Relaxed structures from a DFT study of CO adsorbed on a free monolayer of MoS2, with one top S in 16 missing

They can include metastable forms and reference structures, such as a clean host or a free molecule. Learned potentials proposed many of the starting structures, and made any amorphous part.

A slab (CMo16OS31), relaxed in r2SCAN+rVV10 with the first atom held:
49
Lattice="12.6927 0 0 -6.3464 10.9922 0 0 0 20" pbc="T T F"
S 1.587 0.916 5.052
S 4.774 6.373 5.034
S 3.174 9.145 5.035
S 6.35 9.131 5.036
S 4.772 0.892 5.068
S 7.944 0.889 5.079
S 11.111 0.867 5.078
S -0.002 3.63 5.08
S 3.185 3.641 5.073
S 6.356 3.64 5.079
S 9.524 3.635 5.079
S -1.59 6.38 5.079
S 1.583 6.379 5.063
S 7.92 6.394 5.077
S -3.145 9.114 5.05
S 0.013 9.135 5.073
Mo 0.017 1.791 6.628
Mo 3.183 1.804 6.622
Mo 6.354 1.805 6.631
Mo 9.527 1.8 6.631
Mo -1.586 4.549 6.636
Mo 1.592 4.55 6.625
Mo 4.769 4.567 6.631
Mo 7.937 4.556 6.631
Mo -3.173 7.317 6.627
Mo 0.004 7.301 6.625
Mo 3.192 7.307 6.598
Mo 6.273 7.328 6.596
Mo 1.607 10.043 6.631
Mo 4.75 9.966 6.597
Mo -4.741 10.056 6.588
Mo -1.578 10.052 6.621
C 6.58 9.262 8.003
S 11.12 0.83 8.156
S 1.601 0.874 8.176
S 4.766 0.888 8.182
S 7.944 0.886 8.187
S 0.007 3.627 8.183
S 3.18 3.639 8.179
S 6.353 3.642 8.187
S 9.524 3.635 8.193
S -1.588 6.39 8.183
S 1.603 6.39 8.167
S 4.755 6.424 8.185
S 7.893 6.42 8.155
S -3.175 9.147 8.176
S 0.009 9.132 8.179
S 3.209 9.103 8.185
O 6.457 9.192 9.175

A slab (CMo16OS31), relaxed in r2SCAN+rVV10 with the first atom held:
49
Lattice="12.6927 0 0 -6.3464 10.9922 0 0 0 20" pbc="T T F"
S 1.587 0.916 5.052
S 4.747 0.945 5.022
S 7.927 0.953 5.006
S 11.107 0.973 4.982
S -0.009 3.693 5.013
S 3.16 3.687 5.012
S 6.344 3.696 5.006
S 9.513 3.697 5.009
S -1.598 6.445 5.013
S 1.564 6.436 5.002
S 4.725 6.431 4.966
S 7.951 6.439 4.982
S -0.018 9.192 5.012
S 3.141 9.175 4.966
S 6.371 9.211 4.97
S -3.205 9.216 5.052
Mo 4.752 4.618 6.549
Mo 3.161 7.358 6.538
Mo 6.336 7.355 6.492
Mo 1.584 10.105 6.549
Mo 4.746 10.109 6.492
Mo -0.012 1.861 6.57
Mo 3.17 1.872 6.584
Mo 6.342 1.866 6.566
Mo 9.522 1.86 6.559
Mo -1.597 4.611 6.567
Mo 1.576 4.612 6.566
Mo 7.927 4.623 6.559
Mo -3.186 7.358 6.57
Mo -0.009 7.358 6.566
Mo -4.787 10.097 6.648
Mo -1.585 10.108 6.584
C 6.161 9.089 7.748
S 7.935 0.943 8.112
S 11.112 0.903 8.108
S 1.582 0.989 8.132
S 4.765 0.956 8.136
S -0.012 3.697 8.123
S 3.174 3.719 8.123
S 6.339 3.707 8.111
S 9.508 3.694 8.118
S -1.596 6.44 8.123
S 1.587 6.449 8.113
S 4.768 6.469 8.089
S 7.893 6.478 8.108
S -3.144 9.175 8.132
S 0.016 9.188 8.123
S 3.195 9.194 8.089
O 6.777 9.445 8.738

A slab (CMo16OS31), relaxed in r2SCAN+rVV10 with the first atom held:
49
Lattice="12.6927 0 0 -6.3464 10.9922 0 0 0 20" pbc="T T F"
S 1.587 0.916 5.052
S 4.757 6.387 5.04
S 3.162 9.149 5.04
S 6.34 9.143 5.03
S 4.761 0.903 5.069
S 7.934 0.902 5.071
S 11.105 0.902 5.053
S -0.002 3.65 5.071
S 3.175 3.649 5.071
S 9.519 3.65 5.07
S 6.347 3.651 5.071
S -1.588 6.397 5.071
S 1.583 6.396 5.067
S 7.931 6.397 5.053
S -3.164 9.139 5.052
S -0.001 9.149 5.071
Mo 0.009 1.808 6.617
Mo 3.173 1.814 6.623
Mo 6.347 1.818 6.626
Mo 9.523 1.815 6.622
Mo -1.589 4.565 6.627
Mo 1.588 4.565 6.624
Mo 4.761 4.573 6.624
Mo 7.932 4.57 6.622
Mo -3.178 7.326 6.617
Mo -0.001 7.315 6.624
Mo 3.184 7.32 6.608
Mo 6.32 7.322 6.582
Mo 4.753 10.036 6.583
Mo -4.77 10.057 6.593
Mo -1.591 10.064 6.622
Mo 1.593 10.06 6.623
C 6.495 9.232 7.978
S 1.582 0.88 8.173
S 4.759 0.901 8.181
S 7.938 0.9 8.18
S 11.117 0.866 8.156
S 0.001 3.642 8.176
S 9.518 3.649 8.18
S 3.174 3.65 8.178
S 6.347 3.655 8.18
S -1.594 6.403 8.176
S 1.595 6.403 8.171
S 4.767 6.427 8.169
S 7.907 6.425 8.156
S 0 9.147 8.178
S 3.201 9.138 8.168
S -3.195 9.153 8.173
O 6.35 9.147 9.149
